Relaxed structures from a DFT study of Pt on Hf's site in HfZrO4 (Pc)

They can include metastable forms and reference structures, such as a clean host or a free molecule. Learned potentials proposed many of the starting structures, and made any amorphous part.

A periodic cell (23 Hf, 96 O, 1 Pt and 24 Zr atoms), relaxed in HSE06:
144
Lattice="-5.2731 -10.1022 5.0861 -5.25 5.0511 -10.1482 5.2808 -5.0511 -10.1641" pbc="T T T"
Zr -0.126 -1.17 -17.786
O -1.377 -4.847 -16.49
O -1.385 0.188 -16.535
O -0.697 -2.181 -15.966
Hf -2.415 -6.177 -15.208
Hf 0.2 -3.86 -15.232
Hf -2.433 -1.168 -15.241
Pt -4.799 -8.86 -14.998
O -1.183 -4.865 -13.958
O -3.81 -0.184 -13.962
O -1.179 0.183 -13.991
O -3.816 -5.23 -13.939
O -1.928 -7.221 -13.416
O -4.552 -2.873 -13.418
O 0.707 -2.857 -13.445
O -1.923 -2.174 -13.433
O -4.591 -7.92 -13.267
Zr -0.144 -6.236 -12.678
Zr 2.479 -3.885 -12.691
Zr -2.776 -3.848 -12.668
Zr -0.141 -1.177 -12.704
Zr -2.788 1.191 -12.702
Zr -2.707 -8.894 -12.623
Zr -5.425 -6.181 -12.638
O 3.646 -5.085 -11.588
O -4.013 -10.29 -11.423
O -1.388 -9.933 -11.387
O -4.047 -5.218 -11.384
O 1.13 -5.218 -11.401
O -1.44 -4.872 -11.402
O -4.033 -0.168 -11.413
O -1.401 0.192 -11.432
O -3.335 -7.905 -10.859
O -0.733 -7.274 -10.892
O 1.93 -2.873 -10.879
O -3.353 -2.838 -10.879
O -5.974 -2.19 -10.854
O -0.715 -2.192 -10.902
O -3.353 2.231 -10.906
O -5.97 -7.227 -10.83
Hf -5.065 -8.924 -10.154
Hf 2.807 -6.233 -10.171
Hf -2.441 -1.165 -10.159
Hf -2.431 -11.298 -10.126
Hf 0.193 -8.935 -10.134
Hf -2.44 -6.225 -10.125
Hf -5.081 -3.862 -10.12
Hf 0.171 -3.862 -10.144
Hf -5.08 1.176 -10.148
O 4.197 -4.844 -9.009
O -3.81 -10.276 -8.89
O -1.168 -9.944 -8.856
O -3.811 -5.222 -8.861
O 1.484 -5.207 -8.883
O -6.453 -4.868 -8.861
O -1.17 -4.889 -8.875
O -3.811 -0.172 -8.881
O -6.447 0.186 -8.871
O -1.184 0.18 -8.902
O 0.737 -7.902 -8.361
O 0.721 -2.862 -8.353
O -1.913 -2.193 -8.374
O -4.531 2.21 -8.365
O -1.904 -12.298 -8.33
O -4.539 -7.928 -8.337
O -7.181 -7.229 -8.324
O -1.906 -7.25 -8.34
O 3.362 -7.196 -8.335
O -4.551 -2.862 -8.334
O -7.195 -2.181 -8.311
Zr -0.124 -11.341 -7.569
Zr -2.761 -8.942 -7.595
Zr 2.495 -8.901 -7.613
Zr -5.405 -6.245 -7.602
Zr -0.137 -6.237 -7.597
Zr -8.071 -3.878 -7.592
Zr -2.777 -3.858 -7.59
Zr 2.496 -3.847 -7.62
Zr -5.414 -1.183 -7.597
Zr -0.147 -1.184 -7.623
Zr -2.777 1.183 -7.608
O -1.407 0.175 -6.365
O -4.035 -10.299 -6.348
O 1.252 -10.285 -6.33
O -1.391 -9.997 -6.312
O -4.054 -5.235 -6.32
O 1.223 -5.227 -6.337
O -9.447 -5.109 -6.328
O -6.705 -4.889 -6.321
O -1.417 -4.884 -6.33
O -4.04 -0.174 -6.34
O -3.335 -7.924 -5.799
O 1.916 -7.905 -5.805
O -5.967 -7.251 -5.785
O -0.719 -7.272 -5.813
O -3.363 -2.852 -5.812
O 1.922 -2.861 -5.804
O -5.991 -2.188 -5.79
O -0.725 -2.208 -5.843
O -3.342 2.189 -5.798
O -0.627 -12.403 -5.747
O -8.567 -2.865 -5.713
Hf -5.066 -8.949 -5.083
Hf 0.187 -8.934 -5.066
Hf -7.684 -6.255 -5.06
Hf -2.451 -6.237 -5.064
Hf -5.087 -3.868 -5.057
Hf 0.176 -3.864 -5.064
Hf -2.448 -1.174 -5.081
Hf -2.414 -11.345 -5.047
O -1.188 0.173 -3.858
O -3.818 -10.294 -3.822
O -1.194 -9.912 -3.792
O -9.047 -5.175 -3.806
O -3.814 -5.229 -3.796
O -6.434 -4.875 -3.779
O -1.184 -4.897 -3.808
O -3.834 -0.189 -3.807
O -4.56 -7.93 -3.275
O -7.196 -7.218 -3.266
O -1.927 -7.24 -3.266
O -4.568 -2.869 -3.267
O 0.702 -2.867 -3.281
O -1.923 -2.229 -3.338
O -1.933 -12.254 -3.225
Zr -2.792 -8.923 -2.539
Zr -5.399 -6.246 -2.518
Zr -0.157 -6.24 -2.525
Zr -2.782 -3.865 -2.528
Zr -0.204 -1.165 -2.51
O -4.049 -10.291 -1.258
O -1.427 -4.886 -1.257
O -1.428 -9.91 -1.241
O -4.053 -5.241 -1.241
O -3.354 -7.906 -0.738
O -5.992 -7.263 -0.73
O -3.376 -2.854 -0.741
O -0.742 -2.244 -0.737
Hf -2.463 -11.285 0.023
Hf -5.086 -8.935 -0.001
Hf -2.467 -6.235 0.019
O -3.83 -10.29 1.29
O -3.821 -5.218 1.29
O -4.542 -7.91 1.778

The perfect supercell (16 Hf, 64 O and 16 Zr atoms), relaxed in HSE06:
96
Lattice="10.5309 0 -0.0159 -0.0154 5.0511 10.1562 5.2654 -10.1022 -0.008" pbc="T T T"
Hf 5.438 -8.926 0.001
Hf 10.704 -8.926 -0.007
Hf 8.072 -6.228 -0.003
Hf 13.337 -6.228 -0.011
Hf 5.438 -3.875 0.001
Hf 10.704 -3.875 -0.007
Hf 2.806 -1.177 0.005
Hf 8.072 -1.177 -0.003
O 6.696 -5.228 1.263
O 11.961 -5.228 1.255
O 4.064 -4.874 1.268
O 9.329 -4.874 1.26
O 1.431 -0.177 1.271
O 6.696 -0.177 1.263
O 4.064 0.177 1.268
O 9.329 0.177 1.26
O 5.961 -7.921 1.803
O 11.226 -7.921 1.795
O 8.594 -7.233 1.799
O 13.86 -7.233 1.791
O 5.961 -2.87 1.803
O 11.226 -2.87 1.795
O 3.329 -2.181 1.807
O 8.594 -2.181 1.799
Zr 5.103 -6.236 2.544
Zr 10.368 -6.236 2.536
Zr 7.734 -3.866 2.539
Zr 13 -3.866 2.531
Zr 5.103 -1.185 2.544
Zr 10.368 -1.185 2.536
Zr 2.469 1.185 2.547
Zr 7.734 1.185 2.539
O 6.473 -5.233 3.812
O 11.738 -5.233 3.804
O 3.84 -4.869 3.816
O 9.105 -4.869 3.808
O 1.208 -0.182 3.82
O 6.473 -0.182 3.812
O 3.84 0.182 3.816
O 9.105 0.182 3.808
O 7.166 -7.908 4.347
O 12.431 -7.908 4.339
O 9.799 -7.245 4.342
O 15.064 -7.245 4.334
O 7.166 -2.857 4.347
O 12.431 -2.857 4.339
O 9.799 -2.194 4.342
O 4.533 -2.194 4.35
Hf 8.064 -6.228 5.075
Hf 13.33 -6.228 5.068
Hf 5.431 -3.875 5.079
Hf 10.696 -3.875 5.071
Hf 2.799 -1.177 5.083
Hf 8.064 -1.177 5.075
Hf 5.431 1.177 5.079
Hf 10.696 1.177 5.071
O 6.688 -5.228 6.341
O 11.954 -5.228 6.333
O 9.322 -4.874 6.338
O 14.587 -4.874 6.33
O 6.688 -0.177 6.341
O 11.954 -0.177 6.333
O 4.056 0.177 6.346
O 9.322 0.177 6.338
O 5.953 -2.87 6.881
O 11.219 -2.87 6.873
O 3.321 -2.181 6.885
O 8.587 -2.181 6.877
O 0.688 2.181 6.889
O 5.953 2.181 6.881
O 3.321 2.87 6.885
O 8.587 2.87 6.877
Zr 10.36 -6.236 7.614
Zr 15.626 -6.236 7.606
Zr 7.727 -3.866 7.617
Zr 12.992 -3.866 7.609
Zr 5.095 -1.185 7.622
Zr 10.36 -1.185 7.614
Zr 2.461 1.185 7.625
Zr 7.727 1.185 7.617
O 6.465 -5.233 8.89
O 11.731 -5.233 8.882
O 9.098 -4.869 8.886
O 14.363 -4.869 8.878
O 6.465 -0.182 8.89
O 11.731 -0.182 8.882
O 3.832 0.182 8.894
O 9.098 0.182 8.886
O 7.158 -2.857 9.425
O 12.424 -2.857 9.417
O 4.526 -2.194 9.428
O 9.791 -2.194 9.42
O 1.893 2.194 9.433
O 7.158 2.194 9.425
O 4.526 2.857 9.428
O 9.791 2.857 9.42

A periodic cell (23 Hf, 96 O, 1 Pt and 24 Zr atoms), relaxed in HSE06:
144
Lattice="-5.2731 -10.1022 5.0861 -5.25 5.0511 -10.1482 5.2808 -5.0511 -10.1641" pbc="T T T"
Zr -0.128 -1.17 -17.784
O -1.379 -4.847 -16.487
O -1.387 0.189 -16.533
O -0.699 -2.181 -15.964
Hf -2.418 -6.177 -15.205
Hf 0.198 -3.86 -15.23
Hf -2.436 -1.167 -15.238
Pt -4.801 -8.86 -14.996
O -1.185 -4.865 -13.956
O -3.813 -0.183 -13.959
O -1.181 0.183 -13.988
O -3.819 -5.23 -13.936
O -1.931 -7.221 -13.413
O -4.555 -2.873 -13.415
O 0.704 -2.856 -13.442
O -1.925 -2.174 -13.431
O -4.594 -7.92 -13.265
Zr -0.146 -6.236 -12.675
Zr 2.476 -3.885 -12.689
Zr -2.779 -3.848 -12.665
Zr -0.143 -1.177 -12.702
Zr -2.79 1.191 -12.699
Zr -2.71 -8.894 -12.62
Zr -5.428 -6.18 -12.635
O 3.644 -5.085 -11.586
O -4.015 -10.29 -11.42
O -1.391 -9.932 -11.384
O -4.05 -5.218 -11.381
O 1.127 -5.218 -11.399
O -1.443 -4.872 -11.399
O -4.036 -0.168 -11.41
O -1.403 0.193 -11.429
O -3.337 -7.905 -10.856
O -0.735 -7.274 -10.889
O 1.927 -2.873 -10.877
O -3.356 -2.838 -10.876
O -5.977 -2.19 -10.851
O -0.717 -2.191 -10.9
O -3.355 2.231 -10.903
O -5.973 -7.227 -10.827
Hf -5.067 -8.923 -10.151
Hf 2.804 -6.233 -10.169
Hf -2.444 -1.165 -10.157
Hf -2.434 -11.298 -10.123
Hf 0.19 -8.935 -10.132
Hf -2.442 -6.224 -10.122
Hf -5.084 -3.862 -10.118
Hf 0.169 -3.861 -10.141
Hf -5.083 1.176 -10.145
O 4.194 -4.843 -9.007
O -3.813 -10.276 -8.887
O -1.17 -9.944 -8.853
O -3.813 -5.221 -8.859
O 1.482 -5.207 -8.881
O -6.456 -4.868 -8.858
O -1.172 -4.889 -8.872
O -3.814 -0.171 -8.878
O -6.449 0.186 -8.868
O -1.187 0.18 -8.9
O 0.734 -7.902 -8.358
O 0.718 -2.861 -8.351
O -1.916 -2.193 -8.371
O -4.534 2.21 -8.362
O -1.907 -12.297 -8.328
O -4.542 -7.927 -8.334
O -7.183 -7.229 -8.321
O -1.909 -7.25 -8.337
O 3.36 -7.196 -8.332
O -4.553 -2.862 -8.331
O -7.197 -2.181 -8.309
Zr -0.126 -11.34 -7.566
Zr -2.764 -8.941 -7.592
Zr 2.493 -8.901 -7.61
Zr -5.408 -6.244 -7.599
Zr -0.14 -6.237 -7.594
Zr -8.074 -3.878 -7.589
Zr -2.779 -3.858 -7.587
Zr 2.494 -3.847 -7.617
Zr -5.417 -1.183 -7.594
Zr -0.15 -1.184 -7.621
Zr -2.78 1.183 -7.606
O -1.409 0.176 -6.363
O -4.037 -10.298 -6.345
O 1.249 -10.285 -6.327
O -1.394 -9.997 -6.309
O -4.057 -5.235 -6.318
O 1.221 -5.227 -6.334
O -9.449 -5.109 -6.325
O -6.708 -4.889 -6.318
O -1.419 -4.883 -6.328
O -4.043 -0.173 -6.338
O -3.337 -7.924 -5.797
O 1.913 -7.905 -5.803
O -5.97 -7.251 -5.782
O -0.722 -7.272 -5.811
O -3.365 -2.851 -5.81
O 1.919 -2.861 -5.802
O -5.994 -2.187 -5.788
O -0.727 -2.208 -5.84
O -3.345 2.189 -5.796
O -0.63 -12.403 -5.745
O -8.57 -2.865 -5.71
Hf -5.069 -8.949 -5.08
Hf 0.185 -8.934 -5.064
Hf -7.686 -6.255 -5.058
Hf -2.453 -6.236 -5.062
Hf -5.09 -3.867 -5.055
Hf 0.173 -3.864 -5.061
Hf -2.45 -1.174 -5.079
Hf -2.417 -11.344 -5.044
O -1.191 0.174 -3.855
O -3.82 -10.293 -3.819
O -1.196 -9.912 -3.789
O -9.05 -5.174 -3.803
O -3.817 -5.228 -3.793
O -6.436 -4.875 -3.776
O -1.187 -4.897 -3.805
O -3.837 -0.189 -3.804
O -4.562 -7.93 -3.272
O -7.199 -7.218 -3.264
O -1.929 -7.24 -3.264
O -4.571 -2.869 -3.264
O 0.699 -2.866 -3.279
O -1.926 -2.229 -3.336
O -1.936 -12.254 -3.222
Zr -2.794 -8.923 -2.536
Zr -5.402 -6.246 -2.515
Zr -0.159 -6.239 -2.523
Zr -2.784 -3.864 -2.526
Zr -0.206 -1.165 -2.507
O -4.052 -10.291 -1.256
O -1.43 -4.886 -1.254
O -1.43 -9.91 -1.239
O -4.056 -5.241 -1.238
O -3.357 -7.905 -0.735
O -5.995 -7.263 -0.728
O -3.378 -2.854 -0.739
O -0.745 -2.243 -0.735
Hf -2.465 -11.285 0.026
Hf -5.089 -8.935 0.001
Hf -2.47 -6.235 0.021
O -3.833 -10.289 1.292
O -3.824 -5.218 1.292
O -4.544 -7.91 1.78

A periodic cell (23 Hf, 96 O, 1 Pt and 24 Zr atoms, charge -1, net moment 1 μB), relaxed in HSE06:
144
Lattice="-5.2731 -10.1022 5.0861 -5.25 5.0511 -10.1482 5.2808 -5.0511 -10.1641" pbc="T T T"
Zr -0.12 -1.098 -17.841
O -1.394 -4.878 -16.499
O -1.364 0.208 -16.489
O -0.701 -2.186 -15.973
Hf 0.182 -3.856 -15.256
Hf -2.438 -6.224 -15.212
Hf -2.411 -1.173 -15.24
O -3.822 -5.239 -13.96
O -1.19 -4.867 -13.976
O -3.807 -0.178 -13.967
O -1.181 0.187 -13.96
O -1.899 -7.235 -13.434
O -4.546 -2.877 -13.408
O 0.695 -2.872 -13.434
O -1.916 -2.177 -13.421
O -4.523 -7.927 -13.056
Zr -2.828 -8.931 -12.699
Zr -5.418 -6.265 -12.664
Zr -0.148 -6.237 -12.696
Zr -2.775 -3.871 -12.686
Zr 2.449 -3.847 -12.729
Zr -0.144 -1.169 -12.686
Zr -2.766 1.181 -12.674
O 3.804 -4.869 -11.465
O -4.026 -10.309 -11.374
O -1.383 -9.925 -11.422
O -4.018 -5.245 -11.402
O 1.229 -5.223 -11.441
O -1.398 -4.867 -11.425
O -4.032 -0.188 -11.413
O -1.398 0.177 -11.415
O -0.69 -7.225 -10.867
O -3.34 -2.864 -10.872
O 1.924 -2.85 -10.893
O -5.971 -2.199 -10.876
O -0.712 -2.194 -10.879
O -5.961 -7.203 -10.779
O -3.318 2.152 -10.836
O -3.267 -7.972 -10.71
Hf -2.453 -11.263 -10.158
Hf -5.06 -8.917 -10.153
Hf 0.192 -8.918 -10.172
Hf -5.07 -3.886 -10.153
Hf 0.184 -3.882 -10.166
Hf -2.442 -6.232 -10.136
Hf 2.836 -6.207 -10.132
Hf -2.443 -1.179 -10.148
Hf -5.071 1.187 -10.133
O -3.835 -10.298 -8.858
O -1.218 -9.883 -8.898
O 1.392 -5.259 -8.909
O -3.829 -5.239 -8.874
O -6.443 -4.876 -8.868
O -1.202 -4.862 -8.89
O 3.971 -4.908 -8.875
O -3.828 -0.194 -8.884
O -6.457 0.155 -8.883
O -1.19 0.163 -8.889
O 3.357 -7.278 -8.384
O 0.716 -2.879 -8.366
O -7.186 -2.198 -8.356
O -1.926 -12.265 -8.34
O -4.58 -7.943 -8.289
O 0.699 -7.941 -8.339
O -7.21 -7.213 -8.298
O -1.928 -7.198 -8.291
O -4.556 -2.879 -8.343
O -1.925 -2.184 -8.339
O -4.56 2.166 -8.331
Zr 2.523 -3.897 -7.669
Zr -0.187 -11.2 -7.618
Zr -2.803 -8.902 -7.611
Zr 2.486 -8.918 -7.615
Zr -5.411 -6.249 -7.582
Zr -0.146 -6.235 -7.614
Zr -7.96 -3.906 -7.63
Zr -2.781 -3.876 -7.61
Zr -5.413 -1.192 -7.606
Zr -0.141 -1.2 -7.619
Zr -2.797 1.184 -7.611
O -9.21 -5.387 -6.358
O 1.255 -5.24 -6.36
O -4.046 -10.275 -6.317
O 1.225 -10.273 -6.343
O -1.413 -9.88 -6.348
O -4.024 -5.237 -6.326
O -6.643 -4.867 -6.322
O -1.39 -4.859 -6.34
O -4.047 -0.188 -6.342
O -1.401 0.187 -6.342
Pt 0.196 -13.872 -5.958
O -0.72 -12.145 -5.79
O -3.339 -7.906 -5.773
O 1.925 -7.909 -5.802
O -5.97 -7.244 -5.775
O -0.695 -7.223 -5.769
O -8.572 -2.877 -5.797
O -3.35 -2.855 -5.804
O 1.928 -2.864 -5.803
O -5.994 -2.206 -5.805
O -0.708 -2.192 -5.8
O -3.332 2.174 -5.777
Hf 0.179 -8.924 -5.065
Hf -2.438 -6.224 -5.064
Hf -5.079 -3.88 -5.06
Hf 0.205 -3.885 -5.096
Hf -2.455 -1.175 -5.084
Hf -2.464 -11.27 -5.049
Hf -5.084 -8.917 -5.048
Hf -7.727 -6.223 -5.019
O -3.842 -10.275 -3.789
O -1.223 -9.889 -3.814
O -3.815 -5.224 -3.8
O -6.437 -4.894 -3.807
O -1.182 -4.867 -3.812
O -3.841 -0.182 -3.822
O -1.201 0.174 -3.821
O -9.033 -5.333 -3.704
O -4.556 -2.871 -3.26
O 0.709 -2.873 -3.282
O -1.931 -2.186 -3.286
O -1.959 -12.246 -3.231
O -4.548 -7.923 -3.239
O -7.155 -7.27 -3.228
O -1.935 -7.214 -3.241
Zr -0.166 -1.222 -2.555
Zr -2.781 -8.92 -2.519
Zr -5.419 -6.232 -2.514
Zr -0.149 -6.23 -2.538
Zr -2.783 -3.865 -2.522
O -4.056 -10.285 -1.259
O -4.031 -5.24 -1.258
O -1.404 -4.866 -1.264
O -1.423 -9.91 -1.24
O -0.724 -2.195 -0.752
O -3.365 -7.919 -0.664
O -5.971 -7.232 -0.669
O -3.356 -2.864 -0.718
Hf -2.464 -11.296 0.01
Hf -5.108 -8.948 0.004
Hf -2.447 -6.225 -0.004
O -3.835 -10.254 1.257
O -3.853 -5.251 1.27
O -4.605 -7.962 1.963

A periodic cell (23 Hf, 96 O, 1 Pt and 24 Zr atoms, charge -2), relaxed in HSE06:
144
Lattice="-5.2731 -10.1022 5.0861 -5.25 5.0511 -10.1482 5.2808 -5.0511 -10.1641" pbc="T T T"
Zr -0.134 -1.089 -17.852
O -1.371 0.195 -16.552
O -1.407 -4.867 -16.491
O -0.697 -2.185 -15.984
Hf -2.465 -6.229 -15.228
Hf 0.182 -3.86 -15.242
Hf -2.41 -1.156 -15.249
Pt -4.945 -8.685 -15.02
O -1.214 -4.879 -13.967
O -3.813 -0.188 -13.966
O -1.176 0.206 -14.028
O -3.86 -5.29 -13.931
O -2.005 -7.234 -13.387
O -4.556 -2.902 -13.399
O 0.685 -2.88 -13.432
O -1.926 -2.18 -13.436
Zr -0.161 -6.237 -12.689
Zr -2.784 -3.88 -12.683
Zr 2.476 -3.883 -12.709
Zr -0.143 -1.154 -12.743
Zr -2.778 1.195 -12.691
Zr -2.773 -8.94 -12.617
Zr -5.432 -6.276 -12.583
O -4.637 -8.099 -12.401
O 3.689 -5.069 -11.602
O -1.383 0.178 -11.46
O -3.955 -10.416 -11.426
O -1.361 -9.919 -11.421
O -4.011 -5.27 -11.371
O 1.153 -5.216 -11.428
O -1.421 -4.865 -11.412
O -4.031 -0.209 -11.421
O -0.672 -7.226 -10.861
O -3.343 -2.868 -10.875
O 1.934 -2.876 -10.869
O -5.966 -2.2 -10.856
O -0.713 -2.18 -10.898
O -3.28 2.091 -10.796
O -5.968 -7.106 -10.612
O -3.113 -8.064 -10.516
Hf -5.01 -8.866 -10.255
Hf -2.438 -11.294 -10.153
Hf 0.202 -8.937 -10.154
Hf 2.812 -6.209 -10.186
Hf 0.172 -3.856 -10.17
Hf -2.445 -1.166 -10.173
Hf -2.41 -6.233 -10.092
Hf -5.078 -3.885 -10.133
Hf -5.06 1.174 -10.14
O 4.06 -4.753 -8.99
O -3.843 -10.305 -8.904
O -1.178 -9.934 -8.888
O -3.825 -5.227 -8.863
O 1.436 -5.232 -8.902
O -1.181 -4.868 -8.88
O -6.486 -4.843 -8.871
O -3.827 -0.188 -8.878
O -6.448 0.191 -8.868
O -1.201 0.189 -8.927
O 0.713 -2.867 -8.359
O -1.924 -2.186 -8.374
O -1.927 -12.285 -8.334
O -4.58 -7.945 -8.282
O 0.722 -7.911 -8.349
O -7.239 -7.187 -8.264
O 3.354 -7.174 -8.349
O -4.558 -2.876 -8.335
O -7.191 -2.179 -8.316
O -4.558 2.218 -8.337
O -1.902 -7.18 -8.236
Zr -2.795 -8.922 -7.66
Zr 2.49 -3.866 -7.659
Zr -0.144 -11.322 -7.586
Zr 2.497 -8.886 -7.61
Zr -5.425 -6.236 -7.62
Zr -0.125 -6.226 -7.593
Zr -8.097 -3.916 -7.587
Zr -2.78 -3.863 -7.596
Zr -5.433 -1.193 -7.595
Zr -0.159 -1.175 -7.648
Zr -2.799 1.202 -7.619
O -9.07 -5.508 -6.501
O -4.028 -10.295 -6.366
O -1.412 -9.913 -6.353
O -1.411 0.174 -6.388
O 1.231 -10.266 -6.338
O -4.018 -5.251 -6.334
O 1.247 -5.214 -6.345
O -1.393 -4.856 -6.331
O -6.607 -4.816 -6.326
O -4.059 -0.181 -6.342
O -0.715 -12.267 -5.79
O -3.327 -7.93 -5.787
O 1.917 -7.901 -5.798
O -5.97 -7.227 -5.789
O -0.684 -7.229 -5.761
O -3.362 -2.85 -5.817
O 1.935 -2.859 -5.792
O -8.639 -2.846 -5.824
O -5.996 -2.176 -5.751
O -0.712 -2.193 -5.839
O -3.32 2.135 -5.752
Hf -2.43 -11.285 -5.079
Hf -5.073 -8.929 -5.105
Hf 0.163 -8.943 -5.067
Hf -7.713 -6.212 -5.106
Hf -2.442 -6.236 -5.082
Hf -5.086 -3.885 -5.074
Hf 0.188 -3.856 -5.064
Hf -2.447 -1.167 -5.084
O -9.128 -5.108 -3.858
O -1.206 0.187 -3.873
O -3.851 -10.288 -3.838
O -1.228 -9.906 -3.822
O -3.819 -5.225 -3.811
O -6.46 -4.886 -3.811
O -1.186 -4.891 -3.81
O -3.85 -0.205 -3.811
O -4.572 -7.929 -3.285
O -1.936 -7.23 -3.261
O 0.693 -2.876 -3.261
O -1.926 -2.232 -3.34
O -1.94 -12.232 -3.191
O -7.225 -7.201 -3.228
O -4.594 -2.882 -3.245
Zr -2.791 -8.933 -2.564
Zr -5.421 -6.236 -2.542
Zr -0.157 -6.244 -2.538
Zr -2.778 -3.866 -2.535
Zr -0.159 -1.145 -2.497
O -4.052 -10.282 -1.302
O -1.409 -9.918 -1.274
O -4.045 -5.246 -1.254
O -1.416 -4.886 -1.26
O -3.346 -7.91 -0.749
O -5.989 -7.243 -0.738
O -3.346 -2.86 -0.736
O -0.702 -2.214 -0.709
Hf -2.494 -11.266 0.031
Hf -5.097 -8.928 -0.03
Hf -2.46 -6.244 0.021
O -3.882 -10.238 1.209
O -3.816 -5.205 1.277
O -4.562 -7.901 1.76

A periodic cell (23 Hf, 96 O, 1 Pt and 24 Zr atoms, charge -2), relaxed in HSE06:
144
Lattice="-5.2731 -10.1022 5.0861 -5.25 5.0511 -10.1482 5.2808 -5.0511 -10.1641" pbc="T T T"
Zr -0.117 -1.133 -17.834
O -1.418 -4.877 -16.475
O -1.371 0.209 -16.478
O -0.705 -2.19 -15.957
Hf -2.466 -6.227 -15.195
Hf 0.206 -3.857 -15.22
Hf -2.41 -1.169 -15.235
O -3.801 -0.172 -13.96
O -1.175 0.188 -13.967
O -3.791 -5.173 -13.913
O -1.168 -4.865 -13.949
O -1.929 -7.239 -13.423
O -4.557 -2.866 -13.398
O 0.716 -2.848 -13.441
O -1.919 -2.167 -13.431
O -4.512 -7.952 -12.954
Zr -2.756 -8.976 -12.691
Zr -0.131 -6.219 -12.685
Zr -2.756 -3.83 -12.655
Zr -0.138 -1.177 -12.71
Zr -2.784 1.2 -12.668
Zr -5.386 -6.141 -12.605
Zr 2.558 -3.805 -12.627
O 3.699 -5.077 -11.544
O -4.039 -10.297 -11.377
O -1.376 -9.919 -11.436
O -4.024 -5.217 -11.365
O 1.158 -5.192 -11.403
O -1.43 -4.868 -11.403
O -4.038 -0.203 -11.409
O -1.395 0.184 -11.423
O -0.702 -7.227 -10.866
O -3.353 -2.848 -10.855
O 1.832 -2.813 -10.893
O -5.977 -2.206 -10.856
O -0.747 -2.201 -10.915
O -5.978 -7.189 -10.821
O -3.311 2.119 -10.818
O -3.272 -7.962 -10.722
Hf -2.472 -11.268 -10.203
Hf -5.069 -8.902 -10.162
Hf 0.201 -8.915 -10.179
Hf 0.154 -3.868 -10.157
Hf -2.441 -1.163 -10.151
Hf -2.442 -6.235 -10.123
Hf 2.825 -6.234 -10.146
Hf -5.086 -3.86 -10.096
Hf -5.076 1.159 -10.118
O -3.833 -10.273 -8.878
O -1.215 -9.886 -8.924
O 1.378 -5.272 -8.893
O -3.822 -5.225 -8.858
O -6.463 -4.876 -8.869
O -1.201 -4.863 -8.867
O -3.814 -0.212 -8.864
O -6.446 0.13 -8.867
O -1.17 0.155 -8.902
O 3.931 -4.985 -8.836
O -1.943 -12.278 -8.509
O 3.363 -7.33 -8.368
O 0.787 -2.859 -8.364
O -1.893 -2.208 -8.371
O -4.574 -7.914 -8.308
O 0.695 -7.928 -8.345
O -7.198 -7.225 -8.324
O -1.925 -7.197 -8.296
O -4.552 -2.874 -8.318
O -7.196 -2.208 -8.306
O -4.563 2.153 -8.336
Zr -0.182 -11.262 -7.714
Zr 2.498 -3.966 -7.667
Zr -2.804 -8.895 -7.636
Zr 2.484 -8.928 -7.601
Zr -5.432 -6.214 -7.59
Zr -0.148 -6.239 -7.607
Zr -2.774 -3.865 -7.589
Zr -5.439 -1.199 -7.573
Zr -0.142 -1.199 -7.619
Zr -2.794 1.19 -7.615
Zr -8.154 -3.889 -7.516
O -1.41 -9.896 -6.358
O -9.148 -5.422 -6.425
O -1.415 0.171 -6.356
O -1.017 -12.453 -6.275
O -4.045 -10.268 -6.346
O 1.174 -10.297 -6.338
O -4.027 -5.236 -6.323
O 1.254 -5.233 -6.349
O -1.394 -4.863 -6.326
O -6.643 -4.813 -6.314
O -4.064 -0.191 -6.311
O -3.341 -7.91 -5.792
O 1.908 -7.908 -5.793
O -5.986 -7.232 -5.803
O -0.702 -7.236 -5.782
O -3.363 -2.836 -5.81
O 1.94 -2.839 -5.846
O -6.036 -2.202 -5.772
O -0.712 -2.205 -5.834
O -3.359 2.192 -5.835
O -8.768 -2.82 -5.709
Hf -2.473 -11.24 -5.151
Hf -5.103 -8.905 -5.083
Hf 0.18 -8.922 -5.07
Hf -7.768 -6.195 -5.067
Hf -2.441 -6.224 -5.07
Hf -5.083 -3.871 -5.066
Hf 0.208 -3.848 -5.064
Hf -2.446 -1.158 -5.046
Pt 0.006 -12.829 -4.65
O -3.816 -10.313 -3.821
O -1.23 -9.914 -3.815
O -3.81 -5.219 -3.807
O -6.441 -4.892 -3.81
O -1.173 -4.883 -3.809
O -3.792 -0.153 -3.776
O -1.161 0.183 -3.832
O -9.023 -5.335 -3.685
O -1.708 -12.445 -3.533
O -4.546 -7.932 -3.297
O -7.154 -7.281 -3.261
O -1.928 -7.229 -3.27
O -4.568 -2.86 -3.265
O 0.72 -2.851 -3.283
O -1.912 -2.233 -3.327
Zr -2.8 -8.914 -2.555
Zr -5.416 -6.249 -2.54
Zr -0.158 -6.231 -2.528
Zr -2.775 -3.862 -2.528
Zr -0.159 -1.141 -2.461
O -4.054 -10.281 -1.282
O -1.43 -9.917 -1.265
O -4.053 -5.245 -1.261
O -1.431 -4.898 -1.252
O -3.356 -7.903 -0.773
O -5.991 -7.241 -0.76
O -3.373 -2.859 -0.751
O -0.723 -2.256 -0.721
Hf -2.477 -11.273 0.035
Hf -5.099 -8.922 -0.014
Hf -2.466 -6.258 0.027
O -3.842 -10.221 1.237
O -3.829 -5.203 1.253
O -4.54 -7.863 1.726
